Relaxed structures: P6322 SrTa4O11(11-20) on R-3m KPrO2(0001)

1 cell of SrTa4O11(11-20) on 12 of KPrO2(0001), with [1-100] along [11-20]; the film is strained by +2.3% and +1.2% in the plane and −1.3% along its normal. The learned potential PET-MAD placed the film on the substrate, for up to three pairs of terminations. DFT then relaxed up to 6 Å on each side of the interface, with the rest of the substrate held and the rest of the film rigid, and the same atoms of each slab alone.

The strained slab of P6322 SrTa4O11(11-20) alone (132 O, 12 Sr and 48 Ta atoms), relaxed in r2SCAN+rVV10:
192
Lattice="-5.4706 9.4753 0 -10.9412 -6.3169 0 0 0 33.6" pbc="T T F"
O -8.274 -0.027 6.948
O -5.429 -2.024 7.723
O -11.161 1.943 7.761
O -11.008 4.695 7.828
O -8.51 -3.576 8.307
O -8.039 3.477 8.334
Ta -6.525 -3.25 8.414
Ta -10.038 3.162 8.426
O -6.422 8.628 8.576
Ta -8.305 -0.062 8.677
O -9.897 -1.275 8.919
O -6.681 1.155 8.972
Sr -4.53 -0.111 9.152
Sr -12.014 0.003 9.199
O -3.361 5.009 9.341
O -7.199 -1.508 9.427
O -9.373 1.411 9.431
Ta -9.966 -3.148 9.494
O -2.392 1.327 9.456
Ta -6.602 2.994 9.528
O -11.953 -2.641 9.653
O -4.654 2.622 9.684
O -10.564 -4.941 10.034
Ta -1.046 -0.101 10.129
Ta -2.768 3.05 10.21
O -10.392 3.545 10.246
O -6.037 4.861 10.175
O -11.637 5.847 10.237
Ta -4.46 5.939 10.607
O -2.797 -0.938 10.863
O -13.744 0.775 10.92
O -5.449 7.742 10.926
O -9.007 -2.817 11.046
O -8.305 -0.054 11.121
O -7.561 2.698 11.091
Ta -7.246 -1.679 11.445
Ta -9.327 1.596 11.448
O -5.432 -1.099 11.476
O -11.142 1.037 11.495
O -3.58 4.35 11.672
O -2.188 2.208 11.841
Ta -11.017 4.712 11.772
O -12.536 3.43 11.928
O -9.527 5.978 11.937
O -0.651 0.185 12.437
Sr -9.268 -4.849 12.495
O -6.864 -3.401 12.499
Ta -3.679 -1.588 12.45
Ta -12.88 1.56 12.484
O -9.715 3.332 12.504
Sr -7.378 4.767 12.525
O -5.033 6.025 12.53
O -14.632 2.192 13.098
O -7.413 7.206 13.091
O -7.595 -1.198 13.291
O -8.977 1.131 13.293
Ta -5.576 7.907 13.261
O -13.285 -0.164 13.43
O -3.297 0.1 13.415
Ta -1.839 1.439 13.584
Ta -3.79 4.826 13.584
O -11.062 -3.985 14.015
O -5.511 3.933 14.016
O -11.02 4.712 14.002
O -4.905 -2.033 14.052
O -11.671 1.981 14.055
O -2.817 3.132 14.073
Ta -6.524 -3.072 14.489
Ta -10.048 3.017 14.489
O -8.425 -3.64 14.625
O -8.148 3.592 14.625
Ta -8.285 -0.027 14.755
O -4.921 6.718 14.83
O -6.18 9.017 14.83
O -9.797 -1.29 14.983
O -6.778 1.24 14.981
Ta -10.117 -3.172 15.575
O -6.999 -1.396 15.578
Sr -11.925 -0.041 15.579
Sr -4.649 -0.01 15.58
O -9.574 1.343 15.579
O -2.272 1.329 15.575
Ta -6.458 3.125 15.574
O -3.359 4.934 15.575
O -11.908 -2.517 16.176
O -4.666 2.466 16.176
O -10.371 3.572 16.326
O -11.674 5.854 16.329
Ta -2.817 3.131 16.399
O -10.56 -4.871 16.534
O -6.015 4.82 16.535
Ta -1.055 0.088 16.665
Ta -4.575 6.177 16.666
O -8.936 -2.756 17.136
O -2.776 -0.805 17.098
O -8.285 -0.026 17.084
O -13.797 0.753 17.096
O -7.641 2.705 17.134
O -5.553 7.87 17.154
Ta -7.312 -1.721 17.57
Ta -9.259 1.666 17.571
O -5.413 -1.146 17.706
O -11.161 1.098 17.707
Ta -11.02 4.711 17.836
O -2.186 1.981 17.912
O -3.445 4.28 17.912
O -12.533 3.447 18.064
O -9.513 5.978 18.062
Sr -9.189 -4.778 18.66
O -6.839 -3.394 18.66
Ta -3.722 -1.612 18.655
O -0.624 0.196 18.657
Ta -12.852 1.565 18.656
O -9.734 3.342 18.659
Sr -7.384 4.727 18.661
O -5.007 6.067 18.657
O -14.643 2.221 19.258
O -7.401 7.204 19.257
O -7.635 -1.166 19.407
O -8.938 1.116 19.41
Ta -5.552 7.869 19.48
O -13.295 -0.133 19.616
O -3.28 0.082 19.616
Ta -1.839 1.439 19.747
Ta -3.79 4.826 19.747
O -11.062 -3.985 20.178
O -4.905 -2.033 20.215
O -11.671 1.981 20.218
O -2.817 3.132 20.236
O -5.511 3.933 20.179
O -11.02 4.712 20.165
Ta -6.524 -3.072 20.652
Ta -10.048 3.017 20.652
O -8.425 -3.64 20.788
O -8.148 3.592 20.788
Ta -8.285 -0.027 20.918
O -4.896 6.706 20.977
O -6.199 9.027 20.98
O -9.817 -1.303 21.112
O -6.757 1.254 21.111
Ta -10.055 -3.112 21.737
O -7.012 -1.401 21.745
O -2.323 1.297 21.719
O -9.56 1.351 21.75
Ta -6.518 3.062 21.735
O -3.306 4.963 21.72
Sr -4.773 -0.093 21.756
Sr -11.799 0.039 21.754
O -11.915 -2.523 22.303
O -4.657 2.47 22.301
O -10.62 3.536 22.397
O -11.434 5.886 22.399
Ta -2.815 3.128 22.465
O -10.525 -4.914 22.737
Ta -1.019 0.229 22.747
O -6.048 4.863 22.735
Ta -4.609 6.033 22.746
O -2.817 -0.894 23.238
O -13.752 0.837 23.241
O -5.547 7.868 23.201
O -9.012 -2.823 23.322
O -8.283 -0.028 23.274
O -7.559 2.769 23.323
Ta -11.022 4.706 23.939
O -2.117 1.988 23.973
O -3.509 4.269 23.974
Ta -7.46 -1.738 24.051
Ta -9.104 1.677 24.052
O -5.426 -1.093 24.273
O -11.14 1.035 24.272
O -12.554 3.338 24.536
O -9.487 6.078 24.522
O -0.779 0.121 24.738
O -4.852 6.133 24.739
O -6.811 -3.587 24.797
Ta -3.657 -1.527 24.754
Ta -12.909 1.465 24.758
O -9.761 3.529 24.793
Sr -9.131 -4.616 25.138
Sr -7.442 4.553 25.137
Ta -5.549 7.864 25.164
O -8.207 -1.486 25.589
O -8.365 1.434 25.596
O -14.788 2.205 25.686
O -7.26 7.208 25.681
Ta -2.018 1.495 25.832
Ta -3.61 4.761 25.833
O -13.348 -0.038 25.998
O -3.222 -0.019 25.997
O -2.809 3.13 26.416
O -11.382 -4.665 26.656
O -5.187 4.604 26.657

The strained slab of P6322 SrTa4O11(11-20) alone (132 O, 12 Sr and 48 Ta atoms), relaxed in r2SCAN+rVV10:
192
Lattice="-5.4706 9.4753 0 -10.9412 -6.3169 0 0 0 33.6" pbc="T T F"
O -1.649 -0.096 7.087
O -9.478 6.259 7.085
O -9.741 -0.927 7.177
O -12.367 0.767 7.174
Ta -8.299 7.818 7.599
O -4.308 -0.523 7.945
O -6.815 6.691 7.941
Sr -6.709 -1.496 7.956
Sr -15.35 1.336 7.95
O -8.705 -3.195 8.121
O -13.359 3.045 8.127
Ta -0.939 1.301 8.287
Ta -10.187 4.854 8.279
O -11.536 -3.178 8.397
O -10.536 3.017 8.385
O -10.235 -5.71 8.694
Ta -9.975 -1.649 8.741
Ta -12.096 1.485 8.735
O -11.831 5.551 8.69
O -4.847 1.78 8.932
O -6.28 4.386 8.932
Ta -13.769 4.662 9.088
O -8.35 -0.83 9.511
O -11.036 -0.075 9.473
O -13.721 0.681 9.519
O -8.3 7.814 9.5
O -2.075 1.015 9.67
O -9.053 5.139 9.662
Ta -4.076 0.131 9.955
Ta -7.053 6.036 9.956
O -5.781 -0.65 10.12
Ta -5.565 3.084 10.149
O -5.349 6.817 10.12
O -9.309 -4.018 10.501
O -7.085 1.789 10.469
O -12.764 3.881 10.508
O -4.047 4.38 10.475
O -10.501 -1.871 11.011
O -11.575 1.727 11.011
Ta -7.46 -0.053 11.132
O -4.206 1.735 11.127
Sr -9.197 3.027 11.139
Sr -1.935 3.144 11.132
O -6.926 4.431 11.127
Ta -3.672 6.223 11.137
O -12.889 -0.759 11.716
O -9.184 0.612 11.713
O -3.588 -0.512 11.786
Ta -11.037 -0.072 11.818
O -7.541 6.676 11.789
O -7.857 -1.807 11.982
O -14.218 1.662 11.984
Ta -9.354 -3.105 12.191
Ta -12.719 2.959 12.192
O -11.059 -3.986 12.615
O -6.25 0.351 12.624
O -5.568 3.086 12.567
O -11.017 3.844 12.617
O -4.883 5.822 12.629
O -13.775 4.667 12.739
Ta -4.594 1.394 13.06
Ta -6.541 4.781 13.06
O -2.695 1.97 13.196
O -8.442 4.213 13.196
Ta -8.302 7.826 13.326
O -10.408 -1.221 13.401
O -11.667 1.078 13.402
O -1.324 -0.382 13.552
O -9.814 6.563 13.554
O -8.846 -3.006 14.146
Sr -6.471 -1.663 14.15
Ta -1.004 1.503 14.145
O -13.23 2.866 14.146
Ta -10.133 4.681 14.146
O -7.016 6.457 14.149
O -4.12 -0.279 14.15
Sr -4.666 7.843 14.151
O -10.153 -5.473 14.747
O -11.925 5.336 14.747
O -4.917 1.949 14.897
O -6.22 4.232 14.9
Ta -13.775 4.667 14.97
O -11.502 -3.12 15.106
O -10.576 2.982 15.105
Ta -10.062 -1.762 15.237
Ta -12.013 1.625 15.236
O -8.343 -0.87 15.668
O -11.04 -0.07 15.725
O -13.733 0.731 15.669
O -2.187 1.083 15.705
O -8.953 5.097 15.707
O -8.302 7.827 15.655
Ta -3.805 0.043 16.142
Ta -7.329 6.132 16.141
O -5.707 -0.525 16.278
O -5.43 6.707 16.278
Ta -5.567 3.089 16.407
O -8.932 -3.66 16.483
O -13.144 3.517 16.483
O -7.079 1.825 16.635
O -4.059 4.355 16.633
O -10.495 -1.872 17.228
Ta -7.398 -0.057 17.227
O -11.582 1.732 17.228
O -4.28 1.72 17.23
Sr -9.206 3.075 17.231
Sr -1.93 3.105 17.233
O -6.856 4.459 17.232
Ta -3.739 6.241 17.226
O -12.889 -0.735 17.828
O -9.19 0.598 17.829
O -3.485 -0.506 17.981
O -7.652 6.687 17.978
Ta -11.04 -0.071 18.052
O -7.841 -1.755 18.187
O -14.238 1.618 18.188
Ta -9.277 -3.113 18.318
Ta -12.797 2.975 18.318
O -5.566 3.089 18.736
O -11.079 3.868 18.749
O -10.998 -4.006 18.75
O -6.217 0.359 18.789
O -13.775 4.668 18.807
O -4.922 5.82 18.786
Ta -4.594 1.394 19.223
Ta -6.541 4.781 19.223
O -2.695 1.97 19.359
O -8.442 4.213 19.359
Ta -8.302 7.826 19.489
O -10.408 -1.221 19.564
O -11.667 1.078 19.564
O -1.324 -0.382 19.715
O -9.814 6.563 19.717
O -8.787 -2.992 20.275
O -13.278 2.834 20.273
Ta -10.124 4.677 20.339
O -7.017 6.475 20.325
Sr -6.439 -1.609 20.369
O -4.088 -0.275 20.389
Ta -1.028 1.506 20.359
Sr -4.686 7.79 20.368
O -10.141 -5.5 20.842
O -11.926 5.349 20.861
O -5.085 2.036 20.955
Ta -13.776 4.654 21.039
O -6.222 4.343 21.127
O -11.485 -3.156 21.305
O -10.562 2.986 21.304
Ta -9.992 -1.855 21.362
Ta -12.063 1.685 21.355
O -10.995 -0.086 21.785
O -13.667 0.728 21.915
O -9.009 5.093 21.903
O -8.35 -0.95 21.957
O -2.082 0.959 21.956
O -8.261 7.701 22.028
Ta -7.283 5.96 22.344
O -9.025 -3.741 22.534
Ta -3.634 -0.142 22.457
Ta -5.565 3.042 22.544
O -13.013 3.533 22.518
O -5.349 6.666 22.55
O -5.651 -0.624 22.615
O -7.055 1.663 22.897
O -4.074 4.371 22.924
O -4.137 1.771 23.207
O -10.458 -1.915 23.338
O -11.584 1.678 23.323
O -7.064 4.179 23.34
Ta -7.273 -0.152 23.595
Ta -3.733 6.229 23.555
Ta -11.004 -0.115 23.732
Sr -9.33 3.007 23.671
Sr -1.816 3.037 24.12
O -12.749 -0.732 24.249
O -9.29 0.49 24.248
O -7.371 6.349 24.215
O -3.586 -0.281 24.33
Ta -9.111 -3.239 24.413
Ta -12.908 3.067 24.386
O -14.083 1.591 24.509
O -7.905 -1.814 24.556
O -5.528 3.038 24.75
O -13.77 4.629 25.015
Ta -4.59 1.301 25.054
Ta -6.366 4.887 25.118
O -6.284 0.307 25.18
O -11.321 3.23 25.213
O -4.679 5.821 25.177
O -10.629 -3.318 25.371
O -3.259 1.951 26.032
O -7.333 4.543 26.53
